Relaxed structures: Os(0001) on TaN(001) (rock salt structure)

The metal film is strained to fit the substrate, and the learned potential PET-MAD placed it. DFT then relaxed the substrate's upper half and the film's two nearest planes, with the rest of the film rigid.

The substrate's slab alone (40 N and 40 Ta atoms), relaxed in r2SCAN+rVV10:
80
Lattice="3.1021 9.3063 0 -9.3063 3.1021 0 0 0 27.1235" pbc="T T F"
N -4.662 1.561 5.5
N -1.56 1.561 5.5
N -7.764 4.663 5.5
N -4.662 4.663 5.5
N -1.56 4.663 5.5
N 1.542 4.663 5.5
N -4.662 7.765 5.5
N -1.56 7.765 5.5
N 1.542 7.765 5.5
N -4.662 10.867 5.5
Ta -0.009 0.009 5.83
Ta -6.213 3.111 5.83
Ta -3.111 3.111 5.83
Ta -0.009 3.111 5.83
Ta -6.213 6.213 5.83
Ta -3.111 6.213 5.83
Ta -0.009 6.213 5.83
Ta -6.213 9.315 5.83
Ta -3.111 9.315 5.83
Ta -0.009 9.315 5.83
N 0 0 7.877
Ta -4.653 1.551 7.877
Ta -1.551 1.551 7.877
N -6.204 3.102 7.877
N -3.102 3.102 7.877
N 0 3.102 7.877
Ta -7.755 4.653 7.877
Ta -4.653 4.653 7.877
Ta -1.551 4.653 7.877
Ta 1.551 4.653 7.877
N -6.204 6.204 7.877
N -3.102 6.204 7.877
N 0 6.204 7.877
Ta -4.653 7.755 7.877
Ta -1.551 7.755 7.877
Ta 1.551 7.755 7.877
N -6.204 9.306 7.877
N -3.102 9.306 7.877
N 0 9.306 7.877
Ta -4.653 10.857 7.877
N -1.551 1.729 10.047
N -7.752 4.473 10.048
N -1.548 4.474 10.047
N -4.652 4.833 10.045
N 1.546 4.833 10.045
N -4.654 7.575 10.045
N 1.551 7.576 10.044
N -1.553 7.936 10.045
N -1.553 10.677 10.046
N -4.654 11.036 10.046
Ta -6.043 3.103 10.151
Ta -3.262 3.101 10.157
Ta 0.161 3.101 10.15
Ta -6.366 6.206 10.15
Ta -2.943 6.205 10.156
Ta -0.162 6.207 10.15
Ta -6.046 9.305 10.156
Ta -3.264 9.305 10.152
Ta 0.159 9.306 10.152
Ta 2.943 9.307 10.155
Ta -1.549 1.534 12.122
Ta -4.653 1.58 12.12
Ta -4.651 4.633 12.12
Ta -7.762 4.673 12.121
Ta -1.558 4.681 12.122
Ta -7.758 7.728 12.119
Ta -1.554 7.731 12.121
Ta -4.644 7.782 12.122
Ta 1.56 7.789 12.12
Ta -4.659 10.837 12.121
N -6.22 3.104 12.447
N -6.188 6.206 12.441
N 0.02 6.209 12.441
N -6.223 9.303 12.448
N -0.016 9.307 12.443
N -9.289 3.107 12.462
N -3.086 3.104 12.453
N -0.02 3.106 12.452
N -3.121 6.205 12.46
N -3.082 9.314 12.452

The substrate's slab alone (40 N and 40 Ta atoms), relaxed in r2SCAN+rVV10:
80
Lattice="3.1021 9.3063 0 -9.3063 3.1021 0 0 0 27.1235" pbc="T T F"
N -4.662 1.561 5.5
N -1.56 1.561 5.5
N -7.764 4.663 5.5
N -4.662 4.663 5.5
N -1.56 4.663 5.5
N 1.542 4.663 5.5
N -4.662 7.765 5.5
N -1.56 7.765 5.5
N 1.542 7.765 5.5
N -4.662 10.867 5.5
Ta -0.009 0.009 5.83
Ta -6.213 3.111 5.83
Ta -3.111 3.111 5.83
Ta -0.009 3.111 5.83
Ta -6.213 6.213 5.83
Ta -3.111 6.213 5.83
Ta -0.009 6.213 5.83
Ta -6.213 9.315 5.83
Ta -3.111 9.315 5.83
Ta -0.009 9.315 5.83
N 0 0 7.877
Ta -4.653 1.551 7.877
Ta -1.551 1.551 7.877
N -6.204 3.102 7.877
N -3.102 3.102 7.877
N 0 3.102 7.877
Ta -7.755 4.653 7.877
Ta -4.653 4.653 7.877
Ta -1.551 4.653 7.877
Ta 1.551 4.653 7.877
N -6.204 6.204 7.877
N -3.102 6.204 7.877
N 0 6.204 7.877
Ta -4.653 7.755 7.877
Ta -1.551 7.755 7.877
Ta 1.551 7.755 7.877
N -6.204 9.306 7.877
N -3.102 9.306 7.877
N 0 9.306 7.877
Ta -4.653 10.857 7.877
N -4.637 1.561 10.057
N -1.535 1.561 10.057
N -7.739 4.663 10.057
N -4.637 4.663 10.057
N -1.535 4.663 10.057
N -7.739 7.765 10.057
N -4.637 7.765 10.057
N -1.535 7.765 10.057
N 1.567 7.765 10.057
N -4.637 10.867 10.057
Ta -9.294 3.111 10.215
Ta -6.191 3.111 10.215
Ta -3.089 3.111 10.215
Ta 0.013 3.111 10.215
Ta -6.191 6.213 10.215
Ta -3.089 6.213 10.215
Ta 0.013 6.213 10.215
Ta -6.191 9.315 10.215
Ta -3.089 9.315 10.215
Ta 0.013 9.315 10.215
Ta -1.56 1.549 12.167
Ta -7.765 4.651 12.167
Ta -4.663 4.651 12.167
Ta -1.561 4.651 12.167
Ta 1.542 4.651 12.167
Ta -4.663 7.753 12.167
Ta -1.56 7.753 12.167
Ta 1.541 7.753 12.167
Ta -4.663 10.855 12.167
Ta -1.561 10.855 12.167
N -6.211 3.1 12.524
N -3.109 3.1 12.524
N -0.007 3.1 12.524
N -6.211 6.202 12.524
N -3.109 6.203 12.524
N -0.007 6.202 12.524
N -6.211 9.305 12.524
N -3.109 9.305 12.524
N -0.007 9.305 12.524
N 3.095 9.305 12.524

The strained film alone (60 Os atoms), relaxed in r2SCAN+rVV10:
60
Lattice="3.1021 9.3063 0 -9.3063 3.1021 0 0 0 27.1235" pbc="T T F"
Os -1.332 1.33 14.781
Os -4.02 1.537 14.781
Os 0.116 3.605 14.781
Os -2.572 3.812 14.781
Os -5.261 4.019 14.781
Os -7.949 4.226 14.781
Os 1.564 5.88 14.781
Os -1.125 6.087 14.781
Os -3.813 6.294 14.781
Os -6.502 6.5 14.781
Os 0.323 8.362 14.781
Os -2.366 8.569 14.781
Os -5.054 8.775 14.781
Os -3.607 11.05 14.781
Os -6.295 11.257 14.781
Os 0.057 2.025 16.871
Os -2.632 2.232 16.871
Os -5.32 2.438 16.871
Os -1.184 4.506 16.871
Os -3.873 4.713 16.871
Os -6.561 4.92 16.871
Os 0.264 6.781 16.871
Os -2.425 6.988 16.871
Os -5.113 7.195 16.871
Os -7.802 7.402 16.871
Os 1.711 9.056 16.871
Os -0.977 9.263 16.871
Os -3.666 9.47 16.871
Os -6.354 9.677 16.871
Os -4.907 11.951 16.871
Os -1.336 1.329 19.02
Os -4.025 1.536 19.02
Os 0.111 3.604 19.02
Os -2.577 3.811 19.02
Os -5.266 4.017 19.02
Os -7.954 4.224 19.02
Os 1.559 5.878 19.02
Os -1.13 6.085 19.02
Os -3.818 6.292 19.02
Os -6.507 6.499 19.02
Os 0.318 8.36 19.02
Os -2.371 8.567 19.02
Os -5.059 8.774 19.02
Os -3.611 11.049 19.02
Os -6.3 11.255 19.02
Os 0.042 2.018 21.175
Os -2.646 2.225 21.175
Os -5.335 2.432 21.175
Os -1.199 4.5 21.175
Os -3.887 4.707 21.175
Os -6.576 4.913 21.175
Os 0.249 6.775 21.175
Os -2.439 6.981 21.175
Os -5.128 7.188 21.175
Os -7.816 7.395 21.175
Os 1.697 9.05 21.175
Os -0.992 9.256 21.175
Os -3.68 9.463 21.175
Os -6.369 9.67 21.175
Os -4.921 11.945 21.175
